Relaxed structures from a DFT study of these cases:
- an O vacancy near the interface of amorphous SiO2 on amorphous InGaZnO4 (model 2)
- an O vacancy with added 2 F near the interface of amorphous SiO2 on amorphous InGaZnO4 (model 2)

They can include metastable forms and reference structures, such as a clean host or a free molecule. Learned potentials proposed many of the starting structures, and made any amorphous part.

A periodic cell (F2Ga20In20O149Si35Zn20), relaxed in r2SCAN:
246
Lattice="11 0 0 0 11 0 0 0 26.7144" pbc="T T T"
O 4.748 3.143 0.003
In 0.009 9.007 0.045
In 8.408 5.763 0.077
O 3.534 9.027 0.15
Zn 9.018 1.127 0.219
O 6.985 1.431 0.165
Zn 10.725 3.481 0.625
O 7.226 3.946 0.554
O 6.714 6.889 0.742
O 6.834 9.468 0.892
Zn 5.907 0.142 0.99
O 9.759 10.516 0.966
Ga 2.552 10.5 1.098
Zn 2.686 7.548 1.257
O 9.752 7.778 1.272
O 3.986 6.223 1.708
O 4.236 0.019 1.791
O 9.525 2.372 1.763
Zn 2.34 2.544 1.752
O 1.447 9.163 1.812
O 1.004 4.064 2.033
O 1.632 0.827 2.146
O 9.077 5.316 2.075
Zn 10.743 6.521 2.314
In 8.523 9.199 2.25
Zn 10.576 0.716 2.419
In 7.91 3.433 2.576
In 5.749 6.644 2.606
O 1.514 6.826 2.938
O 3.503 3.302 3.022
In 2.864 5.244 3.208
O 6.604 1.997 3.335
O 7.488 7.632 3.458
Ga 4.572 10.247 3.467
O 8.96 10.8 3.508
Ga 1.634 8.586 3.634
O 6.773 5.069 3.685
O 3.54 8.741 3.702
O 6.377 10.175 3.742
In 0.095 3.609 3.847
Ga 8.523 5.979 3.823
Zn 4.839 2.392 4.038
Zn 1.939 0.823 4.241
O 0.177 1.624 4.224
Ga 7.384 0.653 4.363
O 9.15 4.065 4.365
O 4.463 6.263 4.45
O 10.106 6.745 4.367
O 3.876 0.617 4.482
O 0.927 10.012 4.619
Zn 10.099 0.098 5.127
O 1.577 4.672 5.071
Zn 6.888 8.667 5.116
Ga 5.764 5.172 5.378
Ga 3.728 7.722 5.462
O 1.806 7.79 5.545
O 8.623 1.346 5.588
O 4.607 3.651 5.612
O 5.03 9.029 5.951
Ga 2.795 3.623 6.103
In 0.26 6.378 6.086
O 8.341 9.55 6.059
O 6.161 0.987 6.234
O 2.392 1.805 6.239
O 6.662 6.775 6.202
In 8.975 3.268 6.358
In 4.302 0.098 6.517
O 7.032 4.278 6.504
Ga 1.105 9.5 6.468
O 10.99 10.989 6.92
O 9.547 5.363 6.984
O 3.963 6.705 7.073
Zn 7.856 0.4 7.218
O 10.911 3.066 7.177
Ga 0.887 1.529 7.336
Zn 6.125 2.695 7.301
O 2.701 9.904 7.266
Ga 7.761 5.85 7.421
Zn 5.539 7.792 7.511
O 10.913 8.341 7.47
Ga 9.096 8.829 7.529
O 2.807 4.122 7.863
O 8.013 2.263 8.067
O 1.066 6.141 8.217
Zn 10.94 4.544 8.444
Ga 2.958 5.934 8.374
O 8.337 7.414 8.425
O 4.395 0.683 8.602
O 8.454 10.178 8.696
Zn 3.358 2.529 8.844
O 1.641 1.541 9.019
O 5.414 8.857 9.026
O 5.45 3.069 9.086
O 7.112 5.398 9.184
In 3.5 9.784 9.19
Ga 0.661 7.823 9.297
O 2.594 7.789 9.603
Ga 8.592 2.756 9.72
O 9.533 4.391 9.768
O 4.039 5.664 9.904
Zn 9.985 10.663 9.871
O 9.981 1.584 9.991
Ga 5.62 4.663 9.992
Ga 8.714 6.169 10.012
O 0.621 9.624 10.018
In 7.15 9.127 10.102
Ga 0.669 2.128 10.434
In 5.202 1.379 10.52
O 10.379 7.11 10.452
O 3.603 2.718 10.833
O 0.966 3.908 10.926
O 7.463 2.254 11.139
Ga 3.61 7.128 11.137
O 7.824 7.443 11.142
O 3.536 10.732 11.08
O 6.189 10.658 11.284
O 8.906 9.951 11.415
Ga 2.701 4.056 11.628
O 5.859 4.73 11.842
O 5.233 7.796 11.812
In 1.589 10.251 11.793
F 8.656 5.263 11.886
O 0.784 1.175 11.98
Zn 10.476 4.521 12.042
O 2.821 5.838 12.283
In 9.591 8.115 12.252
O 2.737 8.484 12.338
In 7.795 0.509 12.361
In 4.601 9.647 12.582
In 6.686 6.451 12.676
Zn 6.94 3.41 12.79
F 10.881 6.299 12.975
O 6.139 1.718 13.347
Zn 1.559 7.259 13.291
O 2.623 3.497 13.387
O 0.267 8.981 13.351
O 10.322 3.294 13.63
In 1.122 2.021 13.838
O 8.264 7.346 13.816
O 1.973 10.896 13.893
O 8.318 10.758 14.139
O 7.9 4.32 14.17
In 3.462 5.128 14.273
O 5.269 10.457 14.279
O 5.251 6.27 14.357
Si 0.879 9.94 14.579
Si 5.486 0.996 14.669
Si 9.237 3.702 14.818
O 4.06 1.677 15.076
O 2.161 6.582 15.09
O 10.742 10.927 15.168
Si 8.189 7.692 15.411
Si 9.201 10.433 15.412
O 8.818 2.369 15.655
O 1.608 2.588 15.71
Si 5.304 7.259 15.674
O 6.644 8.128 15.681
O 4.048 8.275 15.653
O 9.284 8.835 15.672
O 1.482 9.014 15.748
O 10.015 4.653 15.917
O 6.405 1.268 15.98
Si 3.138 2.488 16.103
Si 2.536 7.845 16.068
O 3.898 4.034 16.165
O 8.438 6.551 16.502
Si 7.867 1.484 16.621
O 8.625 0.069 16.772
O 5.115 6.255 16.933
Si 9.44 5.486 17.181
Si 4.75 4.76 17.407
O 3.164 1.932 17.607
O 2.525 7.543 17.636
O 6.078 3.961 17.753
O 7.76 2.078 18.116
O 10.53 6.233 18.125
O 8.593 4.569 18.195
O 0.747 0.774 18.393
Si 7.41 3.568 18.598
Si 2.031 1.761 18.744
O 3.774 4.775 18.67
O 1.42 3.177 19.228
Si 2.575 7.913 19.209
O 9.908 9.749 19.271
O 2.998 9.444 19.483
Si 10.868 0.047 19.566
Si 10.849 6.543 19.698
O 1.131 7.517 19.792
O 2.923 1.078 19.915
O 3.662 7.022 19.981
O 7.207 3.632 20.186
Si 3.835 5.437 20.154
O 9.921 1.124 20.347
O 9.689 7.41 20.448
O 0.126 5.125 20.459
Si 2.581 10.623 20.522
Si 1.268 3.978 20.63
Si 9.306 8.978 20.612
O 0.984 10.546 20.643
O 5.268 5.262 20.812
O 2.659 4.733 20.999
O 7.713 9.052 20.967
Si 6.444 4.355 21.414
Si 9.41 0.581 21.8
O 1.004 2.857 21.771
O 9.841 9.97 21.842
O 7.789 0.533 21.922
O 3.223 10.539 21.97
O 7.395 5.329 22.247
Si 7.256 10.004 22.233
O 5.759 3.198 22.297
O 5.663 9.875 22.33
O 10.067 1.512 22.939
Si 4.406 10.583 23.043
Si 0.495 2.253 23.176
O 8.779 7.356 23.338
O 9.666 4.965 23.404
O 4.878 1.05 23.513
Si 8.279 5.813 23.509
Si 5.266 2.596 23.683
O 7.861 9.7 23.716
O 1.405 1.196 24.029
O 3.909 3.329 24.238
O 0.519 3.463 24.233
O 0.969 5.986 24.307
O 3.846 9.826 24.342
Si 8.876 8.608 24.366
Si 10.81 4.869 24.513
O 6.439 2.831 24.787
O 10.325 9.087 24.814
O 7.575 5.574 24.913
O 3.258 7.275 24.851
Si 2.069 6.338 25.436
Si 4.011 8.616 25.382
O 5.602 8.326 25.45
Si 1.204 1.238 25.656
Si 3.444 3.489 25.773
O 8.172 8.126 25.779
O 2.735 4.921 25.988
O 10.25 4.88 26.056
O 10.781 1.805 26.181
O 2.367 2.323 26.291
O 1.534 10.774 26.256
Si 6.358 2.893 26.407
Si 6.756 8.232 26.546
O 1.315 7.131 26.624

A periodic cell (F2Ga20In20O149Si35Zn20), relaxed in r2SCAN:
246
Lattice="11 0 0 0 11 0 0 0 26.7144" pbc="T T T"
O 4.763 3.16 0.01
In 0.02 9.05 0.046
In 8.408 5.764 0.05
Zn 9.034 1.176 0.247
O 7.003 1.443 0.211
O 3.554 9.069 0.157
O 7.247 3.954 0.538
Zn 10.754 3.52 0.611
O 6.718 6.893 0.71
O 6.86 9.479 0.88
Zn 5.92 0.136 1.002
O 9.779 10.567 0.981
Ga 2.56 10.539 1.114
Zn 2.686 7.592 1.257
O 9.765 7.84 1.273
O 3.986 6.261 1.676
O 4.239 0.087 1.791
O 9.559 2.434 1.786
Zn 2.369 2.562 1.758
O 1.46 9.198 1.82
O 1.04 4.098 2.005
O 9.092 5.358 2.059
O 1.638 0.861 2.171
Zn 10.75 6.583 2.304
In 8.544 9.261 2.255
Zn 10.589 0.757 2.446
In 7.921 3.481 2.584
In 5.748 6.687 2.574
O 1.521 6.866 2.941
O 3.544 3.351 2.988
In 2.869 5.277 3.181
O 6.624 2.062 3.371
O 7.49 7.691 3.412
Ga 4.577 10.32 3.47
O 8.96 10.874 3.52
Ga 1.658 8.637 3.646
O 6.782 5.118 3.651
O 3.57 8.801 3.684
O 6.384 10.255 3.725
In 0.081 3.65 3.788
Ga 8.517 6.038 3.804
Zn 4.848 2.444 4.038
O 0.171 1.684 4.25
Zn 1.928 0.873 4.29
O 10.095 6.825 4.336
Ga 7.394 0.72 4.406
O 9.169 4.135 4.384
O 4.476 6.311 4.401
O 3.877 0.673 4.509
O 0.916 10.061 4.63
O 1.572 4.689 5.046
Zn 6.917 8.735 5.063
Zn 10.088 0.15 5.151
Ga 5.764 5.23 5.353
Ga 3.766 7.766 5.441
O 1.856 7.851 5.504
O 8.641 1.438 5.632
O 4.605 3.705 5.597
O 5.065 9.079 5.942
In 0.29 6.448 6.003
O 8.332 9.659 6.029
Ga 2.796 3.671 6.104
O 6.738 6.839 6.089
O 6.178 1.032 6.245
O 2.338 1.87 6.243
In 9.013 3.355 6.404
In 4.327 0.102 6.522
O 7.035 4.337 6.474
Ga 1.077 9.546 6.482
O 10.988 0.06 6.939
O 9.545 5.438 6.991
O 4.127 6.693 7
O 2.708 9.893 7.24
Zn 7.873 0.487 7.261
Zn 6.141 2.762 7.261
Ga 0.871 1.603 7.383
O 10.871 3.154 7.444
Ga 7.775 5.943 7.364
O 10.836 8.354 7.38
Zn 5.647 7.859 7.468
Ga 9.042 8.898 7.505
O 2.873 4.131 7.877
O 1.288 6.254 7.918
O 8.044 2.356 8.124
Ga 3.098 5.967 8.305
O 8.105 7.587 8.421
Zn 0.036 4.782 8.46
O 4.393 0.615 8.603
O 8.411 10.227 8.713
Zn 3.374 2.529 8.863
O 1.672 1.505 9.038
O 5.451 3.023 9.048
O 7.178 5.337 9.087
O 5.394 8.768 9.075
Ga 0.654 7.691 9.245
In 3.476 9.707 9.168
O 10.421 6.266 9.6
O 2.615 7.707 9.613
O 4.159 5.675 9.848
O 0.621 9.567 9.849
Ga 8.513 2.602 9.857
Ga 5.667 4.608 9.939
Zn 9.969 10.569 9.854
Ga 8.687 5.919 10.03
O 9.943 1.485 10.092
In 7.184 8.907 10.101
In 5.2 1.239 10.475
Ga 0.662 2 10.453
O 9.024 4.183 10.722
O 3.672 2.674 10.857
O 0.935 3.784 10.925
O 7.276 1.95 11.111
Ga 3.669 7.046 11.127
O 3.492 10.632 11.068
O 8.083 7.12 11.304
O 6.142 10.454 11.301
F 0.343 7.648 11.413
O 8.851 9.754 11.396
Ga 2.662 3.936 11.64
O 5.992 4.66 11.771
O 5.333 7.673 11.833
In 1.552 10.045 11.756
O 0.807 1.008 11.981
Zn 10.396 4.276 12.097
O 2.839 5.734 12.245
In 7.693 0.292 12.409
O 2.789 8.371 12.373
In 9.55 8.123 12.537
In 4.581 9.54 12.57
Zn 6.95 3.255 12.676
In 6.707 6.316 12.799
F 10.644 6.018 13.072
Zn 1.429 7.102 13.136
O 2.571 3.429 13.41
O 6.253 1.645 13.488
O 0.265 8.887 13.54
O 10.318 3.096 13.698
In 1.147 1.867 13.847
O 8.068 4.419 13.782
O 2.017 10.787 13.908
O 8.189 7.356 13.975
O 8.448 10.557 14.11
In 3.387 5.088 14.284
O 5.273 10.384 14.253
O 5.243 6.178 14.427
Si 5.473 0.9 14.721
Si 9.194 3.708 14.739
Si 0.934 9.885 14.668
O 2.069 6.548 15.033
O 4.064 1.637 15.075
O 10.798 10.894 15.232
Si 9.259 10.398 15.465
O 8.463 2.53 15.593
Si 8.12 7.702 15.571
O 3.99 8.195 15.63
O 1.6 2.497 15.717
Si 5.255 7.205 15.725
O 6.569 8.112 15.814
O 9.936 4.653 15.861
O 9.233 8.822 15.87
O 1.49 9.002 15.885
O 6.329 1.056 16.091
Si 3.13 2.433 16.111
Si 2.483 7.759 16.061
O 3.857 3.997 16.186
Si 7.78 1.49 16.632
O 8.352 6.498 16.597
O 8.715 0.19 16.741
O 5.039 6.226 16.993
Si 9.416 5.437 17.185
Si 4.738 4.706 17.422
O 3.177 1.878 17.614
O 6.124 3.955 17.646
O 2.501 7.388 17.618
O 7.703 2.036 18.145
O 10.525 6.192 18.097
O 8.642 4.475 18.21
O 0.744 0.74 18.387
Si 7.391 3.546 18.585
Si 2.035 1.713 18.746
O 3.855 4.65 18.747
O 1.435 3.138 19.222
Si 2.555 7.843 19.171
O 9.88 9.727 19.258
O 2.979 9.381 19.418
Si 10.865 0.007 19.555
Si 10.831 6.504 19.678
O 1.113 7.475 19.776
O 2.917 1.014 19.913
O 3.647 6.969 19.95
O 7.119 3.667 20.152
Si 3.831 5.397 20.193
O 9.942 1.096 20.349
O 0.102 5.081 20.429
O 9.671 7.378 20.419
Si 2.576 10.544 20.487
Si 1.251 3.943 20.619
Si 9.295 8.949 20.604
O 0.98 10.468 20.612
O 5.227 5.294 20.936
O 2.626 4.712 21.01
O 7.705 9.027 20.969
Si 6.44 4.376 21.435
Si 9.418 0.554 21.797
O 0.987 2.822 21.757
O 9.841 9.939 21.831
O 7.796 0.514 21.902
O 3.223 10.437 21.933
O 7.448 5.34 22.207
Si 7.258 9.991 22.23
O 5.811 3.198 22.324
O 5.668 9.864 22.335
O 10.067 1.484 22.943
Si 4.391 10.567 23.018
Si 0.49 2.24 23.176
O 8.811 7.37 23.325
O 4.828 1.058 23.441
O 9.705 4.987 23.376
Si 8.313 5.824 23.483
Si 5.268 2.581 23.684
O 7.869 9.703 23.712
O 1.407 1.196 24.034
O 3.929 3.34 24.243
O 0.528 3.467 24.214
O 1.002 5.994 24.302
O 3.84 9.847 24.341
Si 8.896 8.619 24.359
Si 10.837 4.883 24.496
O 6.437 2.766 24.8
O 10.336 9.117 24.813
O 7.594 5.565 24.876
O 3.28 7.296 24.87
Si 2.088 6.358 25.445
O 5.618 8.368 25.443
Si 4.024 8.646 25.39
Si 1.212 1.26 25.662
Si 3.461 3.506 25.777
O 8.189 8.118 25.763
O 2.75 4.936 25.991
O 10.263 4.901 26.033
O 10.792 1.837 26.183
O 2.382 2.339 26.288
O 1.536 10.8 26.272
Si 6.368 2.887 26.419
Si 6.776 8.246 26.532
O 1.322 7.157 26.621

A periodic cell (F2Ga20In20O149Si35Zn20), relaxed in HSE06:
246
Lattice="11 0 0 0 11 0 0 0 26.7144" pbc="T T T"
In 8.355 5.676 0.031
O 6.952 1.386 0.13
In 0.026 9.018 0.051
O 3.552 9.047 0.125
Zn 9.006 1.112 0.182
O 7.21 3.894 0.535
Zn 10.7 3.479 0.626
O 6.736 6.857 0.73
Zn 5.888 0.07 0.933
O 6.858 9.426 0.895
O 9.768 10.525 0.949
Ga 2.559 10.527 1.093
Zn 2.715 7.573 1.246
O 9.818 7.823 1.316
O 9.479 2.356 1.716
O 4.022 6.264 1.735
O 4.244 0.007 1.793
Zn 2.315 2.598 1.752
O 1.478 9.183 1.805
O 0.949 4.082 2.045
O 9.049 5.321 2.031
O 1.645 0.86 2.131
In 8.561 9.199 2.24
Zn 10.779 6.491 2.28
Zn 10.575 0.749 2.39
In 7.919 3.438 2.569
In 5.786 6.66 2.607
O 1.548 6.845 2.929
O 3.487 3.351 3.018
In 2.908 5.295 3.236
O 6.609 2.032 3.346
O 7.506 7.648 3.454
Ga 4.571 10.275 3.484
O 8.965 10.801 3.491
Ga 1.646 8.603 3.626
O 6.79 5.093 3.687
O 3.541 8.775 3.727
Ga 8.542 5.986 3.786
O 6.371 10.197 3.759
In 0.125 3.641 3.895
Zn 4.829 2.423 4.03
Zn 1.932 0.828 4.222
O 0.176 1.649 4.195
Ga 7.405 0.663 4.312
O 9.159 4.057 4.331
O 10.139 6.705 4.328
O 3.872 0.645 4.489
O 4.484 6.303 4.46
O 0.932 10.024 4.612
Zn 10.104 0.133 5.116
O 1.595 4.704 5.076
Zn 6.89 8.688 5.121
Ga 5.783 5.2 5.377
O 1.8 7.816 5.543
Ga 3.729 7.757 5.47
O 8.597 1.35 5.569
O 4.607 3.701 5.589
O 5.029 9.056 5.965
Ga 2.812 3.657 6.106
In 0.261 6.417 6.072
O 8.34 9.559 6.08
O 2.393 1.849 6.244
O 6.657 6.785 6.219
O 6.13 1.014 6.284
In 8.949 3.273 6.327
In 4.291 0.127 6.528
O 7.04 4.291 6.505
Ga 1.111 9.53 6.467
O 0.007 0.025 6.899
O 9.545 5.389 6.92
O 10.889 3.091 7.109
O 3.935 6.756 7.085
Zn 7.832 0.397 7.205
Ga 0.879 1.573 7.32
Zn 6.137 2.715 7.325
O 2.703 9.933 7.276
Ga 7.772 5.862 7.42
Zn 5.529 7.807 7.519
O 10.919 8.38 7.477
Ga 9.097 8.841 7.546
O 2.824 4.159 7.86
O 8.027 2.262 8.058
O 1.051 6.165 8.212
Zn 10.893 4.575 8.377
Ga 2.942 5.965 8.377
O 8.379 7.403 8.419
O 4.356 0.712 8.624
O 8.437 10.175 8.712
Zn 3.327 2.564 8.863
O 1.584 1.634 9.017
O 5.421 8.886 9.032
O 5.452 3.097 9.103
O 7.082 5.447 9.174
In 3.514 9.792 9.191
Ga 0.641 7.847 9.308
O 2.569 7.822 9.621
Ga 8.572 2.767 9.718
O 9.489 4.407 9.685
O 4.035 5.711 9.899
Zn 9.941 10.682 9.908
Ga 5.607 4.7 9.992
Ga 8.71 6.174 10.011
O 9.946 1.599 10.056
In 7.133 9.156 10.125
O 0.571 9.636 10.052
In 5.195 1.412 10.5
Ga 0.632 2.153 10.466
O 10.367 7.131 10.47
O 3.612 2.758 10.845
O 0.931 3.913 11.003
O 7.44 2.26 11.141
Ga 3.583 7.142 11.148
O 7.806 7.453 11.134
O 3.503 10.724 11.075
O 6.153 10.696 11.283
O 8.846 9.959 11.442
Ga 2.675 4.051 11.666
O 5.885 4.768 11.838
O 5.201 7.834 11.819
In 1.57 10.251 11.795
F 8.7 5.26 11.864
O 0.816 1.186 11.992
Zn 10.491 4.531 12.166
In 9.57 8.13 12.244
O 2.829 5.835 12.298
In 7.748 0.524 12.382
O 2.718 8.492 12.352
In 4.566 9.678 12.578
In 6.644 6.506 12.657
Zn 6.948 3.438 12.793
F 10.876 6.323 13.023
Zn 1.556 7.271 13.314
O 0.242 8.996 13.348
O 6.156 1.744 13.39
O 2.628 3.502 13.424
O 10.352 3.259 13.693
O 8.233 7.357 13.8
In 1.146 2.005 13.86
O 1.954 10.889 13.9
O 7.947 4.292 14.177
O 8.328 10.808 14.152
In 3.462 5.132 14.293
O 5.269 10.473 14.259
O 5.242 6.274 14.364
Si 0.861 9.934 14.582
Si 5.495 0.998 14.688
Si 9.252 3.667 14.861
O 4.073 1.678 15.099
O 2.175 6.583 15.098
O 10.739 10.914 15.196
Si 8.183 7.686 15.398
Si 9.192 10.438 15.42
O 9.266 8.837 15.647
O 8.811 2.35 15.699
O 1.622 2.556 15.731
Si 5.302 7.253 15.686
O 6.644 8.112 15.697
O 4.054 8.275 15.672
O 1.481 9 15.734
O 6.401 1.236 16.011
O 10.027 4.621 15.956
Si 3.148 2.482 16.125
Si 2.541 7.846 16.072
O 3.886 4.036 16.181
O 8.464 6.543 16.475
Si 7.859 1.46 16.651
O 8.618 0.047 16.793
O 5.113 6.246 16.937
Si 9.438 5.48 17.19
Si 4.749 4.755 17.416
O 3.186 1.934 17.63
O 2.518 7.54 17.635
O 6.074 3.944 17.734
O 7.751 2.069 18.138
O 10.517 6.23 18.139
O 8.569 4.578 18.195
O 0.772 0.78 18.412
Si 7.397 3.565 18.593
O 3.798 4.78 18.692
Si 2.055 1.762 18.765
O 1.449 3.179 19.247
Si 2.574 7.916 19.202
O 9.933 9.756 19.273
O 2.992 9.448 19.459
Si 10.889 0.051 19.576
Si 10.854 6.544 19.702
O 1.137 7.514 19.787
O 2.943 1.072 19.932
O 3.665 7.037 19.978
O 7.178 3.643 20.174
Si 3.843 5.457 20.167
O 9.938 1.125 20.347
O 0.139 5.128 20.458
O 9.706 7.42 20.452
Si 2.594 10.613 20.518
Si 1.284 3.99 20.637
Si 9.327 8.987 20.608
O 1 10.549 20.653
O 5.27 5.301 20.837
O 2.667 4.755 21.008
O 7.736 9.061 20.959
Si 6.447 4.379 21.407
Si 9.427 0.586 21.797
O 1.018 2.876 21.779
O 9.856 9.977 21.838
O 7.81 0.534 21.926
O 3.247 10.484 21.955
O 7.429 5.343 22.207
Si 7.287 10.004 22.231
O 5.767 3.23 22.296
O 5.698 9.875 22.321
O 10.079 1.522 22.931
Si 4.432 10.576 23.018
Si 0.501 2.266 23.175
O 8.796 7.358 23.334
O 4.871 1.06 23.448
O 9.677 4.975 23.398
Si 8.291 5.818 23.483
Si 5.261 2.597 23.66
O 7.887 9.696 23.714
O 1.409 1.212 24.025
O 3.907 3.323 24.221
O 0.517 3.472 24.233
O 0.975 5.989 24.311
O 3.902 9.837 24.336
Si 8.894 8.6 24.368
Si 10.813 4.878 24.511
O 6.426 2.804 24.771
O 3.265 7.295 24.825
O 10.337 9.077 24.827
O 7.556 5.563 24.866
Si 2.088 6.353 25.422
Si 4.033 8.619 25.369
O 5.617 8.302 25.459
Si 1.206 1.259 25.649
Si 3.445 3.497 25.751
O 8.19 8.101 25.773
O 2.772 4.943 25.965
O 10.236 4.885 26.044
O 10.781 1.811 26.166
O 2.353 2.358 26.28
O 1.551 10.802 26.251
Si 6.337 2.848 26.389
Si 6.779 8.199 26.541
O 1.347 7.141 26.615
O 4.738 3.126 26.696

A periodic cell (F2Ga20In20O149Si35Zn20), relaxed in HSE06:
246
Lattice="11 0 0 0 11 0 0 0 26.7144" pbc="T T T"
In 8.341 5.689 0.018
In 0.016 9.066 0.073
O 3.555 9.094 0.129
Zn 9.017 1.171 0.207
O 6.959 1.417 0.162
O 7.223 3.915 0.537
Zn 10.721 3.531 0.616
O 6.722 6.87 0.719
Zn 5.895 0.09 0.947
O 6.863 9.447 0.897
O 9.77 10.584 0.974
Ga 2.558 10.569 1.103
Zn 2.704 7.619 1.245
O 9.817 7.903 1.367
O 9.507 2.425 1.74
O 4.005 6.311 1.733
O 4.246 0.047 1.8
Zn 2.339 2.62 1.751
O 1.49 9.217 1.817
O 0.985 4.121 2.025
O 9.064 5.369 2.043
O 1.653 0.896 2.153
Zn 10.754 6.555 2.315
In 8.544 9.273 2.272
Zn 10.574 0.792 2.423
In 7.925 3.47 2.596
In 5.776 6.697 2.597
O 1.524 6.879 2.948
O 3.496 3.39 3.021
In 2.889 5.328 3.223
O 6.62 2.078 3.389
O 7.497 7.683 3.446
Ga 4.575 10.305 3.482
O 8.943 10.87 3.52
Ga 1.647 8.633 3.643
O 6.79 5.125 3.651
In 0.12 3.673 3.844
Ga 8.533 6.031 3.797
O 3.543 8.807 3.753
O 6.375 10.236 3.759
Zn 4.825 2.452 4.03
O 0.174 1.693 4.213
Zn 1.936 0.877 4.266
Ga 7.377 0.72 4.416
O 9.185 4.111 4.375
O 4.478 6.324 4.448
O 10.106 6.737 4.424
O 3.888 0.667 4.51
O 0.937 10.053 4.622
Zn 10.104 0.142 5.13
O 1.566 4.73 5.08
Zn 6.912 8.727 5.111
Ga 5.781 5.215 5.338
Ga 3.729 7.773 5.48
O 8.658 1.407 5.62
O 4.606 3.725 5.6
O 1.799 7.827 5.564
O 5.061 9.057 5.981
Ga 2.799 3.701 6.107
In 0.262 6.403 6.144
O 8.37 9.591 6.058
O 6.204 1.012 6.211
O 2.357 1.901 6.2
O 6.675 6.803 6.176
In 9.045 3.321 6.384
O 7.087 4.314 6.404
In 4.363 0.096 6.515
Ga 1.122 9.544 6.472
O 0.028 0.044 6.909
O 3.959 6.755 7.075
Zn 6.162 2.761 7.225
O 9.571 5.396 7.155
Zn 7.899 0.48 7.257
Ga 0.909 1.585 7.341
O 2.732 9.93 7.261
O 10.903 3.118 7.358
Ga 7.757 5.862 7.366
Zn 5.563 7.796 7.512
O 10.907 8.393 7.479
Ga 9.092 8.891 7.545
O 2.764 4.196 7.86
O 8.044 2.372 8.059
O 1.065 6.185 8.245
Ga 2.971 5.993 8.392
O 8.26 7.495 8.429
O 4.488 0.622 8.582
Zn 0.017 4.556 8.677
O 8.431 10.212 8.715
Zn 3.385 2.612 8.838
O 5.353 3.157 8.912
O 1.728 1.532 8.988
O 7.169 5.362 9.096
O 5.437 8.756 9.099
In 3.568 9.761 9.169
Ga 0.67 7.872 9.288
O 2.606 7.805 9.607
Ga 8.547 2.71 9.771
O 10.003 1.597 9.931
Ga 5.655 4.651 9.936
O 4.098 5.707 9.891
Ga 8.716 6.228 9.886
Zn 9.943 10.664 9.926
O 0.599 9.643 10.052
O 9.426 4.417 10.215
In 7.171 9.038 10.152
In 5.245 1.347 10.445
Ga 0.708 2.078 10.377
O 10.342 7.147 10.363
O 3.708 2.752 10.816
O 1.013 3.898 10.752
O 7.188 2.142 10.881
O 3.566 10.7 11.048
Ga 3.652 7.122 11.146
O 7.874 7.208 11.231
O 6.183 10.567 11.304
O 8.84 9.827 11.391
Ga 2.713 4.027 11.588
O 6.049 4.699 11.751
In 1.643 10.248 11.765
O 0.898 1.198 11.937
O 5.269 7.746 11.894
Zn 10.457 4.382 11.969
O 2.824 5.81 12.256
In 9.567 8.068 12.269
O 2.755 8.465 12.319
In 7.748 0.409 12.417
Zn 7.092 3.274 12.639
In 4.628 9.628 12.571
F 9.008 1.977 12.65
F 10.797 6.247 12.799
In 6.672 6.369 12.787
Zn 1.524 7.213 13.21
O 6.147 1.722 13.341
O 2.627 3.475 13.343
O 0.253 8.888 13.317
O 10.619 3.538 13.723
O 8.193 4.527 13.691
In 1.147 2.005 13.82
O 8.241 7.377 13.881
O 1.915 10.854 13.862
O 8.159 10.475 14.158
In 3.374 5.1 14.286
O 5.16 10.504 14.274
O 5.204 6.186 14.412
Si 0.816 9.892 14.521
Si 5.465 1.025 14.647
Si 9.323 3.874 14.68
O 2.074 6.567 15.042
O 10.646 10.871 15.023
O 4.069 1.748 15.081
Si 9.126 10.4 15.398
O 8.643 2.625 15.487
Si 8.102 7.738 15.466
O 3.955 8.249 15.577
O 1.606 2.549 15.704
Si 5.218 7.251 15.675
O 6.538 8.141 15.666
O 1.397 9 15.723
O 6.404 1.278 15.947
O 9.946 4.804 15.886
O 9.191 8.847 15.864
Si 2.45 7.83 16.019
Si 3.125 2.494 16.125
O 3.817 4.07 16.207
Si 7.866 1.632 16.51
O 8.282 6.569 16.549
O 8.714 0.278 16.671
O 4.995 6.312 16.971
Si 9.374 5.571 17.186
Si 4.727 4.789 17.409
O 3.166 1.929 17.621
O 6.121 4.051 17.593
O 2.457 7.537 17.587
O 7.772 2.18 18.025
O 10.478 6.333 18.099
O 8.607 4.633 18.238
O 0.749 0.809 18.411
Si 7.384 3.646 18.534
Si 2.042 1.775 18.765
O 3.881 4.713 18.755
O 1.452 3.2 19.24
Si 2.552 7.923 19.151
O 9.895 9.797 19.271
O 2.972 9.456 19.416
Si 10.869 0.078 19.573
Si 10.829 6.585 19.673
O 1.13 7.528 19.775
O 2.926 1.076 19.93
O 3.664 7.043 19.895
O 7.054 3.704 20.097
Si 3.835 5.479 20.186
O 9.935 1.156 20.362
O 0.098 5.149 20.397
O 9.697 7.457 20.451
Si 2.58 10.607 20.494
Si 1.253 4.027 20.618
Si 9.312 9.02 20.612
O 0.985 10.547 20.632
O 2.617 4.816 20.998
O 5.215 5.368 20.961
O 7.725 9.09 20.975
Si 6.425 4.416 21.402
Si 9.425 0.615 21.811
O 0.989 2.923 21.772
O 9.851 10.005 21.843
O 7.81 0.56 21.949
O 3.241 10.461 21.928
O 7.469 5.348 22.166
O 5.805 3.242 22.303
O 5.696 9.905 22.34
Si 7.285 10.03 22.251
O 10.079 1.552 22.944
Si 4.412 10.599 23.006
Si 0.498 2.306 23.176
O 8.797 7.375 23.336
O 4.823 1.098 23.414
O 9.697 5.003 23.384
Si 8.3 5.83 23.462
Si 5.262 2.617 23.656
O 7.886 9.71 23.73
O 1.409 1.25 24.024
O 3.924 3.37 24.222
O 0.529 3.509 24.238
O 0.982 6.029 24.312
O 3.888 9.875 24.335
Si 8.896 8.613 24.377
Si 10.822 4.917 24.507
O 6.422 2.786 24.781
O 7.558 5.558 24.839
O 3.27 7.333 24.837
O 10.332 9.099 24.847
Si 2.089 6.393 25.429
Si 4.034 8.663 25.373
O 5.62 8.351 25.46
Si 1.21 1.299 25.65
Si 3.454 3.538 25.751
O 8.193 8.096 25.779
O 10.233 4.928 26.037
O 2.772 4.979 25.968
O 10.787 1.858 26.171
O 2.365 2.392 26.277
O 1.545 10.844 26.262
Si 6.34 2.869 26.398
Si 6.781 8.222 26.543
O 1.34 7.18 26.618
O 4.745 3.169 26.702
